Relaxed point defects in SrPbO3 (Pnma)

Each is one defect in a periodic cell, named by the atoms that it adds and removes. Nearby atoms may have rearranged, and its site needn't be the most stable one. Unless it was free, the lattice is the bulk crystal's, which may come from another functional.

O in place of one Pb atom (O49Pb15Sr16, charge -2), loosely relaxed in r2SCAN:
80
Lattice="0 0 11.7526 -6.0128 -8.3557 5.8763 6.0128 -8.3557 5.8763" pbc="T T T"
Sr -0.347 -1.987 2.697
O 1.197 -3.606 4.09
O -1.81 -3.788 4.721
O -0.234 -6.225 5.319
Sr -2.72 -6.148 5.818
Pb -0.046 -8.344 5.869
Pb 0.018 -4.132 5.877
Pb 0 -0.037 5.88
Sr 3.47 -6.545 5.981
O 0.233 -2.094 6.575
O -4.182 -7.895 6.798
O 1.832 -4.674 6.985
O 1.677 -7.93 7.106
O -1.374 -7.841 7.551
O -1.301 -4.629 7.563
O 4.59 -8.045 7.821
O -2.829 -10.422 8.144
O 3.103 -10.497 8.303
Sr 0.254 -6.202 8.635
Pb -3.009 -4.182 8.842
Pb 2.989 -4.21 8.795
Sr -0.26 -10.613 8.858
Pb -2.966 -8.372 8.877
Pb 2.926 -8.349 8.933
Sr -0.383 -1.881 9.197
O -3.242 -6.315 9.426
O 2.64 -6.247 9.505
O -4.881 -8.749 9.838
O 1.183 -3.745 9.874
O 1.204 -12.276 10.093
O 1.222 -8.954 10.051
O -1.684 -8.995 10.498
O -1.732 -12.206 10.586
O -1.86 -3.833 10.598
O 4.151 -8.748 10.744
O -0.268 -6.303 11.085
O 0.453 -14.754 11.374
Sr -3.33 -10.509 11.66
Sr 2.748 -10.487 11.74
Pb 0.002 -8.369 11.736
Pb 0.032 -4.232 11.711
Pb -0.007 -12.478 11.874
Sr 3.355 -6.276 11.873
Sr -2.723 -6.157 11.863
O 0.094 -2.211 12.084
O 0.459 -15.912 12.224
O 0.266 -10.431 12.437
O -4.084 -8.055 12.656
O 1.77 -7.899 12.932
O 1.75 -12.984 13.045
O 1.748 -4.73 12.97
O -1.221 -7.88 13.433
O -1.251 -13.176 13.487
O 4.826 -7.894 13.52
O -1.236 -4.615 13.481
O -2.613 -10.538 14.001
O 3.183 -10.445 14.151
Pb -2.966 -8.414 14.544
Sr 0.276 -14.79 14.601
Pb 2.965 -8.321 14.683
Sr 0.264 -6.266 14.651
Pb -2.999 -4.194 14.683
Pb 2.961 -4.172 14.681
Sr -0.266 -10.442 14.876
O -3.114 -6.275 15.108
O 2.772 -6.207 15.304
O -4.66 -8.691 15.621
O 1.124 -8.674 15.83
O 1.244 -12.083 15.945
O -1.751 -8.787 16.374
O 4.095 -8.617 16.376
O -1.827 -12.079 16.458
O -0.221 -14.627 17.035
Sr -3.537 -10.226 17.417
Pb -0.03 -12.535 17.641
Sr 2.813 -10.339 17.586
O 0.259 -10.437 18.19
O 1.669 -13.032 18.901
O -1.208 -12.94 19.452
Sr 0.345 -14.732 20.623

O in place of one Pb atom (O49Pb15Sr16, charge -4), loosely relaxed in r2SCAN:
80
Lattice="0 0 11.7526 -6.0128 -8.3557 5.8763 6.0128 -8.3557 5.8763" pbc="T T T"
Sr -0.238 -1.99 2.66
Pb -2.982 -4.172 2.975
O 1.186 -3.73 4.095
O -1.663 -3.58 4.606
O -0.391 -6.26 5.331
Pb -0.013 -8.335 5.876
Sr -3.013 -6.475 5.925
Pb -0.03 -4.177 5.883
Pb -0.041 -0.069 5.892
Sr 3.672 -6.706 6.025
O 0.173 -2.128 6.648
O 1.828 -4.685 6.965
O 1.754 -7.986 7.08
O -4.124 -8.218 7.254
O -1.357 -4.768 7.516
O -1.082 -8.103 7.757
O 4.669 -8.125 7.87
O -2.787 -10.54 8.204
O 3.168 -10.481 8.274
Sr 0.296 -6.236 8.641
Sr -0.248 -10.489 8.757
Pb -3.02 -4.213 8.78
Pb 3.003 -4.208 8.765
Pb -2.983 -12.56 8.854
Pb -2.941 -8.432 8.892
Pb 2.952 -8.382 8.94
Sr -0.375 -1.866 9.27
O -3.241 -6.304 9.377
O 2.685 -6.261 9.446
O 1.183 -3.787 9.845
O -4.845 -8.89 10.042
O 1.312 -11.96 10.082
O 1.181 -8.864 10.052
O -1.712 -11.832 10.501
O -1.834 -3.886 10.531
O -1.819 -8.798 10.668
O 4.049 -8.659 10.826
O -0.271 -14.243 10.919
O -0.243 -6.3 11.08
Sr -3.425 -10.478 11.653
Sr 2.753 -10.517 11.72
Pb 0.03 -4.262 11.698
O 0.298 -15.193 11.828
Pb -0.05 -12.308 11.801
Pb 0 -8.333 11.783
Sr 3.354 -6.25 11.834
Sr -2.732 -6.214 11.801
O 0.025 -2.239 12.009
O 0.298 -10.332 12.535
O -4.204 -7.942 12.819
O 1.765 -12.914 12.902
O 1.744 -7.794 12.967
O 1.764 -4.678 12.972
O -1.194 -13.068 13.528
O 4.788 -7.919 13.538
O -1.25 -7.796 13.473
O -1.264 -4.638 13.455
O -2.626 -10.503 13.986
O 3.201 -10.465 14.126
Sr 0.345 -14.879 14.404
Pb -2.954 -8.399 14.596
Pb 2.93 -8.34 14.684
Sr 0.285 -6.2 14.695
Sr -0.313 -10.476 14.942
O -3.174 -6.234 15.223
O 2.796 -6.223 15.363
O -4.617 -8.695 15.721
O 1.03 -8.604 15.746
O 1.278 -12.07 15.915
O 4.01 -8.744 16.387
O -1.843 -12.096 16.468
O -1.801 -8.788 16.474
O -0.195 -14.656 16.982
Sr -3.567 -10.233 17.548
Pb -0.009 -12.582 17.597
Sr 2.829 -10.498 17.602
O 0.281 -10.473 18.078
O 1.745 -12.978 18.844
O -1.178 -13.021 19.4
Sr 0.398 -14.745 20.432

O in place of one Pb atom (O49Pb15Sr16, charge +3, atomic moments summing to 0.8 μB), loosely relaxed in r2SCAN:
80
Lattice="0 0 11.7526 -6.0128 -8.3557 5.8763 6.0128 -8.3557 5.8763" pbc="T T T"
Sr -0.334 -2.026 3.024
O 1.215 -3.739 4.097
O -1.813 -3.771 4.676
O -0.202 -6.236 5.317
Pb -0.017 -4.144 5.85
Pb 0 -8.324 5.864
Sr -2.704 -6.193 5.92
Sr 3.238 -6.21 5.999
O 0.163 -2.055 6.391
O -3.962 -8.067 7.017
O 1.766 -4.527 7.048
O 1.753 -7.923 7.057
O -1.319 -7.862 7.566
O -1.269 -4.514 7.598
O 4.738 -7.955 7.755
O -2.725 -10.452 8.307
O 3.149 -10.442 8.282
Sr 0.248 -6.185 8.667
Pb -3.01 -12.519 8.815
Sr -0.247 -10.534 8.836
Sr -0.299 -2.103 8.836
Pb -2.928 -8.372 8.933
Pb 2.886 -8.369 8.861
O 2.752 -6.259 9.324
O -3.2 -6.252 9.378
O 1.146 -12.265 10.048
O 1.191 -8.882 10.024
O -4.789 -8.728 9.974
O 1.188 -3.791 9.953
O -1.763 -3.638 10.534
O -1.778 -12.259 10.641
O -1.746 -8.899 10.623
O 4.231 -8.736 10.55
O -0.304 -6.284 11.07
O -0.226 -15.271 11.217
Sr -3.358 -10.486 11.673
Sr 2.783 -10.424 11.693
Pb 0.001 -8.319 11.738
Sr 3.294 -6.149 11.747
Pb -0.042 -4.259 11.687
Sr -2.772 -6.226 11.825
Pb -0.014 -12.339 11.857
O 0.324 -2.238 12.403
O 0.318 -10.345 12.461
O -4.26 -7.894 12.94
O 1.755 -7.755 12.853
O 1.74 -4.506 12.928
O 1.716 -13.003 12.958
O -1.242 -13.05 13.457
O -1.181 -7.818 13.478
O -1.288 -4.612 13.451
O 4.8 -7.954 13.579
O -2.788 -10.419 14.102
O 3.241 -10.375 14.169
Pb 2.914 -8.28 14.547
Sr 0.349 -14.655 14.596
Pb -2.9 -8.293 14.606
Sr 0.273 -6.145 14.631
Pb -3.02 -12.506 14.686
Pb 2.997 -12.508 14.703
Sr -0.279 -10.404 14.876
O -3.279 -6.278 15.265
O 2.808 -6.259 15.287
O -4.598 -8.973 15.797
O 1.242 -12.099 15.89
O 1.377 -8.798 15.93
O -1.795 -12.097 16.417
O -1.694 -8.765 16.369
O 4.457 -8.677 16.709
O -0.227 -14.604 17.043
O 5.46 -8.157 17.452
Pb -0.005 -16.674 17.623
Pb -0.022 -12.52 17.61
Sr 2.672 -10.463 17.589
Sr -3.28 -10.358 17.589
O 0.187 -10.423 18.145
O 1.728 -12.918 18.843
O -1.254 -12.961 19.361
Sr 0.276 -14.587 20.465
Pb 2.99 -12.541 20.565

O in place of one Pb atom (O49Pb15Sr16, charge +1, atomic moments summing to 2.5 μB), loosely relaxed in r2SCAN:
80
Lattice="0 0 11.7526 -6.0128 -8.3557 5.8763 6.0128 -8.3557 5.8763" pbc="T T T"
Sr -0.372 -1.99 2.99
O 1.21 -3.712 4.094
O -1.759 -3.745 4.648
O -0.19 -6.234 5.352
Pb 0.019 -8.34 5.892
Sr -2.709 -6.257 5.883
Pb -0.011 -4.131 5.867
Sr 3.213 -6.283 6.008
O 0.191 -2.066 6.475
O -4.079 -7.949 7.115
O 1.72 -7.937 7.11
O 1.754 -4.564 7.063
O -1.328 -4.594 7.56
O -1.229 -7.955 7.665
O 4.671 -8.072 7.824
O -2.718 -10.461 8.258
O 3.076 -10.486 8.354
Sr 0.262 -6.19 8.651
Pb -3.006 -12.518 8.81
Sr -0.217 -10.508 8.82
Pb -2.929 -8.395 8.919
Pb 2.952 -8.318 8.917
Sr -0.254 -1.979 8.935
O -3.224 -6.281 9.362
O 2.686 -6.198 9.41
O -4.784 -8.781 9.992
O 1.201 -3.728 9.957
O 1.119 -12.298 10.052
O 1.247 -8.881 10.061
O -1.753 -3.645 10.517
O -1.746 -8.916 10.617
O -1.803 -12.23 10.653
O 4.169 -8.719 10.735
O -0.407 -15.073 11.107
O -0.326 -6.301 11.054
Sr -3.368 -10.494 11.66
Sr 2.763 -10.487 11.69
Pb -0.005 -8.332 11.75
Pb -0.019 -4.263 11.66
Sr -2.773 -6.23 11.816
Sr 3.313 -6.173 11.791
Pb -0.038 -12.379 11.85
O 0.311 -2.205 12.385
O 0.323 -10.368 12.452
O 1.731 -13.002 12.919
O -4.258 -7.898 12.884
O 1.695 -7.721 12.915
O 1.723 -4.511 12.921
O -1.245 -13.135 13.442
O -1.286 -4.602 13.388
O -1.221 -7.87 13.499
O 4.804 -7.902 13.605
O -2.623 -10.495 14.013
O 3.259 -10.361 14.146
Sr 0.299 -14.798 14.51
Pb -2.956 -8.386 14.609
Pb 2.93 -8.269 14.561
Sr 0.217 -6.141 14.647
Pb -3 -12.502 14.686
Pb 2.991 -12.513 14.686
Pb -3.013 -4.192 14.678
Sr -0.236 -10.381 14.876
O -3.148 -6.246 15.203
O 2.726 -6.24 15.285
O -4.576 -8.817 15.78
O 1.285 -12.062 15.897
O 1.419 -8.797 15.963
O -1.784 -12.049 16.434
O -1.663 -8.731 16.407
O 4.409 -8.631 16.603
O -0.231 -14.605 16.999
O 5.541 -8.067 17.202
Sr -3.335 -10.274 17.527
Pb -0.013 -16.687 17.633
Pb -0.013 -12.537 17.598
Sr 2.737 -10.435 17.637
O 0.248 -10.452 18.15
O 1.723 -12.958 18.828
O -1.245 -12.989 19.378
Sr 0.371 -14.622 20.474

O in place of one Pb atom (O49Pb15Sr16, charge +5, atomic moments summing to 0.9 μB), loosely relaxed in r2SCAN:
80
Lattice="0 0 11.7526 -6.0128 -8.3557 5.8763 6.0128 -8.3557 5.8763" pbc="T T T"
Sr -0.252 -2.132 3.107
O 1.237 -3.93 4.096
O -1.781 -3.863 4.633
O -0.326 -6.298 5.406
Sr -2.913 -6.374 5.718
Pb -0.075 -8.368 5.895
Pb -0.032 -4.243 5.88
Sr 3.344 -6.26 6.012
O 0.123 -2.128 6.122
O -4.569 -7.939 6.957
O 1.788 -7.98 7.07
O 1.718 -4.609 7.118
O 5.182 -7.964 7.389
O -1.494 -7.823 7.521
O -1.148 -4.408 7.816
O -2.883 -10.443 8.294
O 3.292 -10.4 8.292
Sr 0.212 -6.297 8.632
Sr -0.014 -2.039 8.598
Pb 3.026 -4.219 8.84
Sr -0.342 -10.62 8.944
Pb 2.839 -8.394 8.914
Pb -2.924 -8.359 8.977
O 2.739 -6.295 9.389
O -3.178 -6.21 9.474
O -4.815 -8.668 9.874
O 1.15 -8.927 10.041
O 1.194 -12.283 10.078
O 1.25 -3.672 10.125
O 4.268 -8.717 10.469
O -1.725 -8.993 10.617
O -1.749 -12.315 10.663
O -1.337 -2.867 10.817
O -0.43 -6.339 11.027
O -0.809 -1.551 11.098
O -0.022 -14.898 11.522
Sr 2.817 -10.497 11.638
Sr -3.35 -10.563 11.665
Pb 0.176 -4.477 11.745
Pb -0.029 -8.407 11.782
Sr 3.406 -6.237 11.826
Pb 0.021 -12.433 11.893
Sr -2.833 -6.341 11.962
O 0.145 -16.239 12.246
O 0.386 -10.423 12.49
O -4.214 -8.19 12.806
O 1.8 -13.044 12.93
O 1.674 -7.71 12.892
O 1.934 -4.494 12.885
O -1.091 -4.45 13.422
O -1.217 -13.076 13.526
O 4.773 -8.011 13.493
O -1.238 -7.926 13.522
O -2.776 -10.565 14.078
O 3.34 -10.416 14.108
Pb 2.88 -8.383 14.53
Pb 2.969 -12.511 14.61
Pb -2.998 -8.442 14.621
Sr 0.358 -14.603 14.709
Sr 0.243 -6.263 14.734
Pb 3.042 -4.24 14.722
Sr -0.314 -10.442 14.875
O -3.221 -6.262 14.977
O 2.932 -6.391 15.311
O -4.674 -8.739 15.782
O 1.357 -12.043 15.934
O 1.285 -8.777 15.927
O -1.749 -8.773 16.407
O -1.751 -12.127 16.466
O 4.346 -8.952 16.619
O -0.126 -14.593 17.113
Sr -3.283 -10.36 17.528
Pb 0.007 -16.69 17.58
Pb -0.011 -12.533 17.686
Sr 2.478 -10.399 17.683
O 0.066 -10.427 18.248
O 1.883 -12.741 18.717
O -1.165 -13.007 19.476
Pb 2.982 -12.526 20.542
Sr 0.212 -14.807 20.731

O in place of one Pb atom (O49Pb15Sr16, charge -1, atomic moments summing to 0.9 μB), loosely relaxed in r2SCAN:
80
Lattice="0 0 11.7526 -6.0128 -8.3557 5.8763 6.0128 -8.3557 5.8763" pbc="T T T"
Sr -0.317 -1.979 2.725
Pb 2.974 -4.158 2.928
Pb -2.99 -4.197 2.952
O 1.194 -3.624 4.088
O -1.822 -3.804 4.744
O -0.247 -6.223 5.334
Pb -0.033 -8.342 5.869
Sr -2.708 -6.195 5.872
Pb 0.007 -4.132 5.884
Pb 0.015 -0.028 5.892
Sr 3.431 -6.492 5.973
O 0.222 -2.096 6.581
O -4.458 -7.9 6.811
O 1.83 -4.661 6.984
O 1.678 -7.923 7.114
O -1.377 -7.861 7.582
O -1.305 -4.647 7.576
O 4.631 -7.996 7.777
O -2.801 -10.414 8.146
O 3.119 -10.489 8.321
Sr 0.28 -6.201 8.644
Sr -0.217 -10.589 8.828
Pb 2.993 -4.188 8.788
Pb 2.962 -8.333 8.914
Pb -2.904 -8.408 8.963
Sr -0.383 -1.904 9.174
O -3.263 -6.347 9.371
O 2.694 -6.233 9.476
O -4.82 -8.78 9.86
O 1.189 -3.757 9.884
O 1.247 -8.903 10.047
O 1.16 -12.273 10.104
O -1.737 -12.197 10.606
O -1.644 -9.029 10.563
O -1.88 -3.847 10.586
O 4.238 -8.783 10.668
O -0.277 -6.299 11.09
O 0.226 -14.918 11.405
Sr -3.35 -10.525 11.683
Sr 2.795 -10.449 11.735
Pb 0.016 -4.239 11.717
Pb 0.027 -8.344 11.766
Sr -2.746 -6.135 11.836
O 0.387 -16.167 11.937
Pb -0.017 -12.366 11.881
Sr 3.37 -6.235 11.863
O 0.076 -2.213 12.079
O 0.334 -10.369 12.491
O -4.096 -8.019 12.686
O 1.805 -7.864 12.925
O 1.772 -4.666 12.946
O 1.727 -13.018 12.99
O -1.238 -13.15 13.443
O 4.813 -7.891 13.503
O -1.215 -7.846 13.469
O -1.247 -4.628 13.488
O -2.589 -10.53 14.007
O 3.172 -10.452 14.149
Sr 0.265 -14.727 14.642
Pb -2.947 -8.399 14.559
Pb 2.995 -12.535 14.69
Pb 2.961 -8.316 14.681
Sr 0.288 -6.223 14.672
Sr -0.265 -10.436 14.909
O -3.187 -6.264 15.181
O 2.782 -6.187 15.298
O -4.637 -8.74 15.628
O 1.118 -8.649 15.823
O 1.2 -12.179 15.872
O -1.784 -8.765 16.442
O 4.102 -8.625 16.363
O -1.817 -12.087 16.458
O -0.205 -14.624 17.058
Sr -3.51 -10.325 17.424
Pb -0.011 -12.532 17.636
Sr 2.852 -10.341 17.602
O 0.3 -10.44 18.156
O 1.687 -12.999 18.905
O -1.203 -12.934 19.439
Sr 0.315 -14.701 20.579

O in place of one Pb atom (O49Pb15Sr16, charge -3, atomic moments summing to 0.9 μB), loosely relaxed in r2SCAN:
80
Lattice="0 0 11.7526 -6.0128 -8.3557 5.8763 6.0128 -8.3557 5.8763" pbc="T T T"
Sr -0.273 -1.974 2.696
Pb -2.987 -4.181 2.966
O 1.188 -3.699 4.094
O -1.703 -3.636 4.636
O -0.297 -6.25 5.343
Pb 0 -8.354 5.88
Sr -2.809 -6.42 5.925
Pb -0.019 -4.151 5.886
Pb -0.023 -0.058 5.889
Sr 3.44 -6.567 5.977
O 0.203 -2.112 6.635
O 1.826 -4.673 6.977
O 1.75 -7.96 7.088
O -4.074 -8.123 7.199
O -1.366 -4.761 7.502
O -1.078 -8.073 7.748
O 4.651 -8.085 7.807
O -2.789 -10.513 8.226
O 3.149 -10.475 8.323
Sr 0.284 -6.207 8.655
Sr -0.256 -10.508 8.783
Pb -3.026 -4.205 8.782
Pb 2.999 -4.189 8.781
Pb -2.935 -8.397 8.877
Pb 2.959 -8.35 8.922
Sr -0.38 -1.84 9.261
O -3.222 -6.291 9.408
O 2.679 -6.244 9.46
O 1.176 -3.76 9.849
O -4.832 -8.846 10.014
O 1.238 -12.096 10.074
O 1.214 -8.895 10.059
O -1.83 -3.854 10.522
O -1.725 -12.016 10.552
O -1.782 -8.861 10.626
O 4.104 -8.683 10.767
O -0.137 -14.493 11.029
O -0.245 -6.297 11.092
Sr -3.394 -10.498 11.637
Sr 2.743 -10.489 11.682
Pb 0.025 -4.243 11.696
Pb -0.039 -12.371 11.831
Pb 0.002 -8.344 11.767
Sr 3.358 -6.253 11.843
Sr -2.719 -6.195 11.818
O 0.121 -15.458 11.953
O 0.01 -2.22 12.04
O 0.294 -10.372 12.5
O -4.203 -7.913 12.824
O 1.723 -13.035 12.923
O 1.756 -7.83 12.944
O 1.76 -4.675 12.952
O -1.231 -13.127 13.488
O 4.789 -7.911 13.519
O -1.242 -7.837 13.473
O -1.265 -4.629 13.459
O -2.636 -10.496 13.986
O 3.199 -10.474 14.091
Sr 0.334 -14.873 14.49
Pb -2.969 -8.391 14.6
Pb 2.929 -8.349 14.668
Sr 0.275 -6.216 14.679
Pb 3.007 -4.191 14.692
Sr -0.31 -10.437 14.913
O -3.161 -6.236 15.227
O 2.793 -6.212 15.308
O -4.638 -8.653 15.731
O 1.035 -8.591 15.749
O 1.26 -12.057 15.888
O 3.997 -8.688 16.382
O -1.83 -12.058 16.452
O -1.798 -8.754 16.477
O -0.196 -14.634 17.009
Pb -0.004 -12.552 17.588
Sr 2.879 -10.456 17.633
Sr -3.583 -10.186 17.554
O 0.315 -10.463 18.111
O 1.747 -12.968 18.841
O -1.181 -12.978 19.393
Sr 0.396 -14.711 20.39

Sr in place of one O atom (O47Pb16Sr17, charge +4), loosely relaxed in r2SCAN:
80
Lattice="0 0 11.7526 -6.0128 -8.3557 5.8763 6.0128 -8.3557 5.8763" pbc="T T T"
Sr -0.301 -2.066 3.007
O 1.324 -3.656 4.155
O -1.808 -3.75 4.738
O -0.168 -6.269 5.221
Sr -2.696 -6.271 5.837
Pb 0.004 -4.191 5.828
Sr 3.166 -6.268 5.948
O 0.285 -2.075 6.344
O 1.644 -7.881 7.125
O -4.3 -7.807 7.09
O 1.648 -4.645 7.12
O 4.601 -7.969 7.452
O -1.285 -7.838 7.6
O -1.283 -4.692 7.597
O -2.656 -10.487 8.12
O 3.142 -10.433 8.235
Pb -2.997 -8.529 8.639
Pb -2.957 -12.528 8.821
Pb 3.005 -12.465 8.846
Sr -0.174 -10.509 8.775
Pb 2.938 -8.353 8.78
Sr 0.245 -6.266 8.847
Pb 2.94 -4.184 8.78
Sr -0.175 -2.033 8.773
O 2.845 -6.268 9.358
O -4.816 -8.43 9.852
O 1.238 -12.168 9.985
O 1.17 -8.795 9.987
O 1.171 -3.743 9.987
O -1.691 -11.903 10.45
O 4.242 -8.803 10.471
O -1.98 -8.247 10.596
O -1.979 -4.296 10.589
Sr -3.95 -6.266 10.755
O -0.307 -14.625 11.147
O 0.045 -6.27 11.455
Sr 2.696 -10.386 11.61
Pb -0.04 -12.545 11.696
Sr -3.248 -10.35 11.665
Pb 0.042 -8.414 11.758
Pb 5.921 -8.393 11.753
Sr 3.231 -6.267 11.821
Pb 0.042 -4.128 11.756
O 0.22 -10.487 12.306
O 0.211 -2.053 12.3
Sr -2.116 -6.271 12.681
O -4.176 -7.866 12.834
O 1.858 -8.019 12.932
O 1.858 -4.514 12.932
O 1.709 -13.104 12.975
O -1.409 -12.925 13.33
O 4.831 -7.916 13.51
O -1.056 -8.151 13.662
O -1.057 -4.388 13.659
O 3.353 -10.405 13.995
O -2.868 -10.459 14.11
Sr -0.113 -14.627 14.403
Pb 3.013 -12.363 14.513
Sr 0.488 -6.268 14.621
Pb -3.008 -8.429 14.724
Pb 3.057 -8.363 14.697
Sr -0.301 -10.469 14.762
O -3.036 -6.269 15.075
O 2.856 -6.267 15.257
O 1.195 -12.458 15.731
O 1.325 -8.88 15.908
O -4.78 -8.721 15.853
O 4.323 -8.992 16.324
O -1.774 -12.087 16.351
O -1.807 -8.787 16.494
O -0.277 -14.623 17.002
Sr -3.321 -10.504 17.489
Sr 2.769 -10.548 17.542
Pb -0.093 -12.497 17.629
Pb 0.006 -8.346 17.583
Pb 5.972 -8.349 17.571
O 0.289 -10.46 18.101
O 1.836 -13.025 18.711
O -1.181 -12.973 19.387
Sr 0.35 -14.626 20.469

Sr in place of one O atom (O47Pb16Sr17, charge +5, atomic moments summing to 0.9 μB), loosely relaxed in r2SCAN:
80
Lattice="0 0 11.7526 -6.0128 -8.3557 5.8763 6.0128 -8.3557 5.8763" pbc="T T T"
Sr -0.302 -2.06 3.032
O 1.337 -3.667 4.152
O -1.798 -3.752 4.724
O -0.173 -6.268 5.229
Sr -2.705 -6.269 5.825
Pb 0.001 -4.193 5.828
Sr 3.144 -6.268 5.961
O 0.279 -2.075 6.315
O 1.621 -7.882 7.14
O -4.307 -7.79 7.089
O 1.62 -4.655 7.142
O 4.589 -7.96 7.45
O -1.29 -7.845 7.596
O -1.288 -4.685 7.598
O -2.654 -10.498 8.112
O 3.119 -10.428 8.238
Pb -3.002 -8.533 8.619
Sr -0.152 -10.521 8.746
Sr -0.154 -2.023 8.745
Pb -2.944 -12.533 8.835
Pb 2.999 -12.462 8.844
Pb 2.932 -8.348 8.783
Sr 0.233 -6.268 8.845
Pb 2.933 -4.188 8.782
O 2.826 -6.269 9.365
O -4.781 -8.454 9.866
O 1.235 -12.185 9.984
O 1.151 -8.798 9.997
O 1.155 -3.737 10.001
O -1.677 -11.863 10.449
O 4.24 -8.789 10.474
O -1.94 -8.133 10.595
O -1.94 -4.403 10.593
Sr -3.933 -6.268 10.738
O -0.339 -14.624 11.129
Sr 2.712 -10.397 11.598
O 0.173 -6.268 11.569
Pb -0.047 -12.559 11.697
Sr -3.263 -10.33 11.659
Pb 0.014 -8.491 11.76
Pb 5.92 -8.388 11.752
Sr 3.243 -6.268 11.819
Pb 0.013 -4.046 11.76
O 0.256 -10.523 12.344
O 0.252 -2.013 12.342
Sr -2.108 -6.268 12.688
O -4.176 -7.872 12.826
O 1.821 -8.001 12.926
O 1.82 -4.536 12.928
O 1.702 -13.114 12.971
O -1.423 -12.934 13.328
O 4.817 -7.909 13.507
O -1.062 -8.173 13.64
O -1.061 -4.365 13.641
O 3.357 -10.395 13.987
O -2.892 -10.465 14.111
Sr -0.116 -14.626 14.401
Pb 3.008 -12.359 14.495
Sr 0.471 -6.27 14.631
Pb -3.015 -8.432 14.719
Pb 3.069 -8.36 14.711
Sr -0.303 -10.477 14.786
O -3.013 -6.269 15.055
O 2.845 -6.268 15.258
O 1.23 -12.438 15.744
O 1.336 -8.867 15.901
O -4.783 -8.705 15.852
O 4.337 -9.034 16.324
O -1.774 -12.104 16.352
O -1.798 -8.785 16.476
O -0.271 -14.625 16.995
Sr 2.75 -10.562 17.539
Sr -3.302 -10.494 17.476
Pb -0.092 -12.505 17.627
Pb 0.002 -8.344 17.58
Pb 5.966 -8.334 17.571
O 0.279 -10.461 18.068
O 1.836 -13.02 18.705
O -1.194 -12.981 19.384
Sr 0.356 -14.625 20.468

Sr in place of one Pb atom (O48Pb15Sr17, charge -2), loosely relaxed in r2SCAN:
80
Lattice="0 0 11.7526 -6.0128 -8.3557 5.8763 6.0128 -8.3557 5.8763" pbc="T T T"
Sr -0.31 -2.071 3
O 1.207 -3.74 4.112
O -1.759 -3.738 4.684
O -0.233 -6.257 5.318
Sr -2.714 -6.269 5.937
Pb 0.006 -4.175 5.875
Pb 0 -0.002 5.875
Sr 3.342 -6.304 5.96
O 0.218 -2.098 6.483
O 1.787 -7.947 7.043
O 1.794 -4.63 7.038
O -4.084 -7.902 7.16
O -1.233 -4.627 7.611
O -1.124 -7.985 7.691
O 4.697 -7.876 7.79
O -2.785 -10.463 8.219
O 3.221 -10.45 8.248
Sr 0.297 -6.246 8.73
Pb -2.967 -8.347 8.831
Pb -3.007 -4.181 8.813
Pb 3.006 -4.18 8.814
Sr -0.299 -10.44 8.858
Pb 2.995 -8.334 8.856
Sr -0.338 -2.073 8.917
O -3.189 -6.243 9.434
O 2.708 -6.238 9.452
O 1.268 -12.025 10.003
O -4.79 -8.799 10.006
O 1.218 -8.792 10.002
O 1.219 -3.749 9.968
O -1.793 -11.987 10.534
O -1.778 -8.787 10.577
O 4.197 -8.781 10.65
O -1.776 -3.761 10.562
O -0.254 -14.448 11.119
O -0.223 -6.28 11.162
Pb -0.022 -12.496 11.73
Sr 2.7 -10.477 11.66
Sr -3.333 -10.427 11.661
Pb 0 -8.357 11.752
Sr 3.332 -6.291 11.842
Sr -2.698 -6.236 11.839
Pb 0.023 -4.221 11.772
Sr -0.002 -0.004 11.751
O 0.224 -10.437 12.339
O 0.254 -2.27 12.386
O 1.775 -12.96 12.941
O -4.196 -7.932 12.851
O 1.779 -7.931 12.927
O 1.792 -4.732 12.97
O -1.217 -12.962 13.538
O -1.218 -7.926 13.503
O 4.789 -7.916 13.495
O -1.268 -4.691 13.499
O -2.71 -10.477 14.052
O 3.188 -10.475 14.065
Sr 0.338 -14.643 14.585
Pb -2.995 -8.38 14.646
Sr 0.298 -6.276 14.646
Pb 2.967 -8.371 14.673
Pb -3.006 -4.18 14.691
Pb 3.007 -4.182 14.69
Sr -0.298 -10.47 14.771
O -3.22 -6.264 15.254
O 2.786 -6.256 15.286
O -4.702 -8.832 15.708
O 1.122 -8.731 15.811
O 1.232 -12.088 15.891
O 4.085 -8.824 16.34
O -1.794 -12.082 16.466
O -1.79 -8.765 16.463
O -0.218 -14.617 17.019
Sr -3.343 -10.408 17.545
Pb -0.006 -12.541 17.627
Sr 2.713 -10.452 17.565
Pb 0 -8.358 17.628
O 0.233 -10.458 18.187
O 1.763 -12.973 18.816
O -1.205 -12.978 19.392
Sr 0.31 -14.649 20.507
